Relaxed structures: F-43m InAs(110) on P63/m Ba4Ta2O9(0001)

5 cells of InAs(110) on 4 of Ba4Ta2O9(0001), with [001] along [11-20]; the film is strained by −0.3% and −2.3% in the plane and +0.9% along its normal. The learned potential PET-MAD placed the film on the substrate, for up to three pairs of terminations. DFT then relaxed up to 6 Å on each side of the interface, with the rest of the substrate held and the rest of the film rigid, and the same atoms of each slab alone.

The interface (55 As, 48 Ba, 55 In, 108 O and 24 Ta atoms), relaxed in r2SCAN+rVV10:
290
Lattice="6.0695 0 0 0 21.0252 0 0 0 61.44" pbc="T T F"
Ba 0.036 10.47 6.96
Ba 0.036 20.983 6.96
O 2.014 10.033 8.276
O 2.014 20.545 8.276
O 5.711 1.758 8.445
O 4.799 9.132 8.438
O 5.711 12.27 8.445
O 4.799 19.645 8.438
O 1.551 4.026 8.496
O 4.758 4.54 8.527
O 2.607 7.179 8.471
O 1.551 14.538 8.496
O 4.758 15.053 8.527
O 2.607 17.692 8.471
Ba 0.042 6.808 8.791
Ba 0.042 17.32 8.791
Ba 3.032 1.915 8.918
Ba 3.032 12.427 8.918
Ta 6.051 3.471 9.301
Ta 3.088 8.76 9.28
Ta 6.051 13.984 9.301
Ta 3.088 19.273 9.28
Ba 3.043 5.264 10.618
Ba 3.043 15.777 10.618
O 1.602 8.309 10.744
O 1.602 18.821 10.744
O 1.175 2.469 10.809
O 4.607 2.931 10.821
O 0.258 5 10.781
O 4.215 7.766 10.775
O 3.35 10.291 10.779
O 1.175 12.982 10.809
O 4.607 13.444 10.821
O 0.258 15.513 10.781
O 4.215 18.278 10.775
O 3.35 20.804 10.779
Ba 6.066 0.001 10.875
Ba 6.066 10.513 10.875
Ta 0 3.504 12.271
Ta 3.035 8.761 12.271
Ta 0 14.017 12.271
Ta 3.035 19.273 12.271
Ba 3.035 1.752 12.719
Ba 0 7.008 12.719
Ba 3.035 12.265 12.719
Ba 0 17.521 12.719
O 5.654 1.862 13.116
O 1.63 3.966 13.116
O 4.855 4.685 13.116
O 2.619 7.118 13.116
O 4.665 9.222 13.116
O 1.82 9.941 13.116
O 5.654 12.374 13.116
O 1.63 14.478 13.116
O 4.855 15.198 13.116
O 2.619 17.631 13.116
O 4.665 19.734 13.116
O 1.82 20.454 13.116
Ba 0 0 14.89
Ba 3.035 5.256 14.89
Ba 0 10.513 14.89
Ba 3.035 15.769 14.89
O 4.249 0.571 16.664
O 1.405 1.291 16.664
O 3.45 3.394 16.664
O 1.214 5.827 16.664
O 4.439 6.547 16.664
O 0.415 8.651 16.664
O 4.249 11.084 16.664
O 1.405 11.803 16.664
O 3.45 13.907 16.664
O 1.214 16.34 16.664
O 4.439 17.06 16.664
O 0.415 19.163 16.664
Ba 0 3.504 17.06
Ba 3.035 8.761 17.06
Ba 0 14.017 17.06
Ba 3.035 19.273 17.06
Ta 3.035 1.752 17.508
Ta 0 7.008 17.508
Ta 3.035 12.265 17.508
Ta 0 17.521 17.508
Ba 0 0 18.994
O 2.745 0.235 18.994
O 4.494 2.26 18.994
O 1.866 2.762 18.994
Ba 3.035 5.256 18.994
O 5.779 5.491 18.994
O 1.459 7.516 18.994
O 4.9 8.018 18.994
Ba 0 10.513 18.994
O 2.745 10.747 18.994
O 4.494 12.772 18.994
O 1.866 13.275 18.994
Ba 3.035 15.769 18.994
O 5.779 16.004 18.994
O 1.459 18.029 18.994
O 4.9 18.531 18.994
Ta 3.035 1.752 20.48
Ta 0 7.008 20.48
Ta 3.035 12.265 20.48
Ta 0 17.521 20.48
Ba 0 3.504 20.928
Ba 3.035 8.761 20.928
Ba 0 14.017 20.928
Ba 3.035 19.273 20.928
O 4.249 0.571 21.324
O 1.405 1.291 21.324
O 3.45 3.394 21.324
O 1.214 5.827 21.324
O 4.439 6.547 21.324
O 0.415 8.651 21.324
O 4.249 11.084 21.324
O 1.405 11.803 21.324
O 3.45 13.907 21.324
O 1.214 16.34 21.324
O 4.439 17.06 21.324
O 0.415 19.163 21.324
Ba 0 0 23.098
Ba 3.035 5.256 23.098
Ba 0 10.513 23.098
Ba 3.035 15.769 23.098
O 5.654 1.862 24.872
O 1.63 3.966 24.872
O 4.855 4.685 24.872
O 2.619 7.118 24.872
O 4.665 9.222 24.872
O 1.82 9.941 24.872
O 5.654 12.374 24.872
O 1.63 14.478 24.872
O 4.855 15.198 24.872
O 2.619 17.631 24.872
O 4.665 19.734 24.872
O 1.82 20.454 24.872
Ba 3.035 1.752 25.269
Ba 0 7.008 25.269
Ba 3.035 12.265 25.269
Ba 0 17.521 25.269
Ta 6.067 3.499 25.717
Ta 3.03 8.759 25.707
Ta 6.068 14.016 25.712
Ta 3.041 19.275 25.717
Ba 6.056 10.541 27.108
O 1.198 2.534 27.221
O 4.641 2.988 27.196
O 0.308 5.059 27.163
Ba 3.045 5.175 27.184
O 4.202 7.825 27.236
O 1.585 8.273 27.218
O 3.25 10.294 27.222
O 1.221 13 27.184
O 4.636 13.396 27.168
Ba 3.044 15.766 27.15
O 4.205 18.188 27.156
O 1.57 18.698 27.203
O 3.305 20.748 27.211
O 0.275 15.446 27.265
Ba 0.017 20.997 27.383
Ta 0.037 3.469 28.696
Ta 3.008 8.78 28.677
Ta 0.017 13.89 28.68
Ta 3.023 19.227 28.699
Ba 0.008 6.975 29.053
Ba 6.04 17.534 29.127
Ba 3.083 1.618 29.222
Ba 3.083 12.237 29.157
O 4.819 4.702 29.423
O 5.82 12.117 29.373
O 4.673 19.695 29.422
O 5.699 1.872 29.518
O 1.659 4.029 29.541
O 2.705 7.116 29.487
O 4.617 9.425 29.518
O 4.707 14.905 29.48
O 2.662 17.514 29.531
O 1.829 20.37 29.532
O 1.669 9.843 29.616
O 1.555 14.37 29.674
In 6.054 10.324 30.832
Ba 3.164 5.286 31.158
Ba 3.055 15.737 31.174
As 5.439 7.843 32.279
As 5.546 20.448 32.25
As 5.03 12.229 32.355
As 5.699 3.665 32.565
As 5.907 16.268 32.603
In 0.816 1.451 33.12
In 0.751 13.843 33.165
In 0.925 18.55 33.202
In 0.631 5.947 33.428
As 2.402 9.894 34.465
In 4.227 8.058 34.65
In 4.412 20.437 34.683
As 2.781 1.462 34.817
In 4.286 3.609 34.805
In 4.235 11.687 34.818
As 2.803 13.974 34.785
In 4.347 16.143 34.78
As 2.802 5.789 34.866
As 2.874 18.324 34.859
As 5.726 7.817 36.889
In 1.372 9.825 36.863
As 5.797 11.908 36.942
As 5.793 20.387 36.937
In 1.268 1.464 36.986
As 5.795 3.576 36.965
In 1.232 5.73 37.002
In 1.266 14.022 36.958
As 5.806 16.156 36.959
In 1.272 18.28 36.981
As 2.764 1.454 39.119
In 4.314 3.557 39.119
As 2.764 5.66 39.119
In 4.314 7.762 39.119
As 2.764 9.864 39.119
In 4.314 11.967 39.119
As 2.764 14.07 39.119
In 4.314 16.172 39.119
As 2.764 18.275 39.119
In 4.314 20.377 39.119
In 1.279 1.454 41.29
As 5.798 3.557 41.29
In 1.279 5.659 41.29
As 5.798 7.762 41.29
In 1.279 9.864 41.29
As 5.798 11.967 41.29
In 1.279 14.069 41.29
As 5.798 16.172 41.29
In 1.279 18.274 41.29
As 5.798 20.377 41.29
As 2.764 1.454 43.461
In 4.314 3.557 43.461
As 2.764 5.66 43.461
In 4.314 7.762 43.461
As 2.764 9.864 43.461
In 4.314 11.967 43.461
As 2.764 14.07 43.461
In 4.314 16.172 43.461
As 2.764 18.275 43.461
In 4.314 20.377 43.461
In 1.279 1.454 45.632
As 5.798 3.557 45.632
In 1.279 5.659 45.632
As 5.798 7.762 45.632
In 1.279 9.864 45.632
As 5.798 11.967 45.632
In 1.279 14.069 45.632
As 5.798 16.172 45.632
In 1.279 18.274 45.632
As 5.798 20.377 45.632
As 2.764 1.454 47.803
In 4.314 3.557 47.803
As 2.764 5.66 47.803
In 4.314 7.762 47.803
As 2.764 9.864 47.803
In 4.314 11.967 47.803
As 2.764 14.07 47.803
In 4.314 16.172 47.803
As 2.764 18.275 47.803
In 4.314 20.377 47.803
In 1.257 1.459 49.938
In 1.257 5.664 49.938
In 1.257 9.869 49.938
In 1.257 14.074 49.938
In 1.257 18.279 49.938
As 5.765 3.561 49.997
As 5.765 7.766 49.997
As 5.765 11.971 49.997
As 5.765 16.176 49.997
As 5.765 20.381 49.997
As 2.771 1.462 52.102
As 2.771 5.667 52.102
As 2.771 9.872 52.102
As 2.771 14.077 52.102
As 2.771 18.282 52.102
In 4.325 3.565 52.234
In 4.325 7.77 52.234
In 4.325 11.975 52.234
In 4.325 16.18 52.234
In 4.325 20.385 52.234
In 0.835 1.462 53.823
In 0.835 5.667 53.823
In 0.835 9.872 53.823
In 0.835 14.077 53.823
In 0.835 18.282 53.823
As 5.585 3.564 54.571
As 5.585 7.769 54.571
As 5.585 11.974 54.571
As 5.585 16.179 54.571
As 5.585 20.384 54.571

The strained slab of F-43m InAs(110) alone (55 As and 55 In atoms), relaxed in r2SCAN+rVV10:
110
Lattice="6.0695 0 0 0 21.0252 0 0 0 35.84" pbc="T T F"
As 5.599 3.474 6.809
As 5.598 7.678 6.808
As 5.6 11.881 6.809
As 5.599 16.086 6.809
As 5.6 20.294 6.81
In 0.848 1.374 7.556
In 0.849 5.579 7.555
In 0.849 9.78 7.556
In 0.85 13.986 7.554
In 0.848 18.191 7.557
In 4.34 3.473 9.148
In 4.339 7.677 9.147
In 4.341 11.883 9.147
In 4.34 16.086 9.148
In 4.34 20.292 9.149
As 2.785 1.37 9.279
As 2.785 5.575 9.278
As 2.784 9.779 9.279
As 2.785 13.984 9.279
As 2.785 18.189 9.28
In 1.271 1.373 11.447
As 5.78 3.476 11.385
In 1.272 5.578 11.446
As 5.778 7.68 11.384
In 1.271 9.782 11.447
As 5.78 11.885 11.386
In 1.272 13.988 11.447
As 5.78 16.09 11.385
In 1.271 18.192 11.447
As 5.78 20.295 11.386
As 2.778 1.371 13.581
In 4.329 3.473 13.581
As 2.778 5.576 13.581
In 4.329 7.678 13.581
As 2.778 9.781 13.581
In 4.329 11.883 13.581
As 2.778 13.986 13.581
In 4.329 16.088 13.581
As 2.778 18.191 13.581
In 4.329 20.294 13.581
In 1.294 1.371 15.752
As 5.813 3.474 15.752
In 1.294 5.576 15.752
As 5.813 7.679 15.752
In 1.294 9.781 15.752
As 5.813 11.884 15.752
In 1.294 13.986 15.752
As 5.813 16.089 15.752
In 1.294 18.191 15.752
As 5.813 20.294 15.752
As 2.778 1.371 17.923
In 4.329 3.473 17.923
As 2.778 5.576 17.923
In 4.329 7.678 17.923
As 2.778 9.781 17.923
In 4.329 11.883 17.923
As 2.778 13.986 17.923
In 4.329 16.088 17.923
As 2.778 18.191 17.923
In 4.329 20.294 17.923
In 1.294 1.371 20.094
As 5.813 3.474 20.094
In 1.294 5.576 20.094
As 5.813 7.679 20.094
In 1.294 9.781 20.094
As 5.813 11.884 20.094
In 1.294 13.986 20.094
As 5.813 16.089 20.094
In 1.294 18.191 20.094
As 5.813 20.294 20.094
As 2.778 1.371 22.265
In 4.329 3.473 22.265
As 2.778 5.576 22.265
In 4.329 7.678 22.265
As 2.778 9.781 22.265
In 4.329 11.883 22.265
As 2.778 13.986 22.265
In 4.329 16.088 22.265
As 2.778 18.191 22.265
In 4.329 20.294 22.265
In 1.272 1.375 24.399
In 1.272 5.58 24.399
In 1.272 9.785 24.399
In 1.272 13.99 24.399
In 1.272 18.195 24.399
As 5.78 3.478 24.459
As 5.78 7.683 24.459
As 5.78 11.888 24.459
As 5.78 16.093 24.459
As 5.78 20.298 24.459
As 2.786 1.379 26.564
As 2.786 5.584 26.564
As 2.786 9.789 26.564
As 2.786 13.994 26.564
As 2.786 18.199 26.564
In 4.339 3.481 26.695
In 4.339 7.686 26.695
In 4.339 11.892 26.695
In 4.339 16.096 26.695
In 4.339 20.302 26.695
In 0.85 1.378 28.285
In 0.85 5.583 28.285
In 0.85 9.788 28.285
In 0.85 13.993 28.285
In 0.85 18.198 28.285
As 5.599 3.48 29.032
As 5.599 7.685 29.032
As 5.599 11.89 29.032
As 5.599 16.096 29.032
As 5.599 20.3 29.032
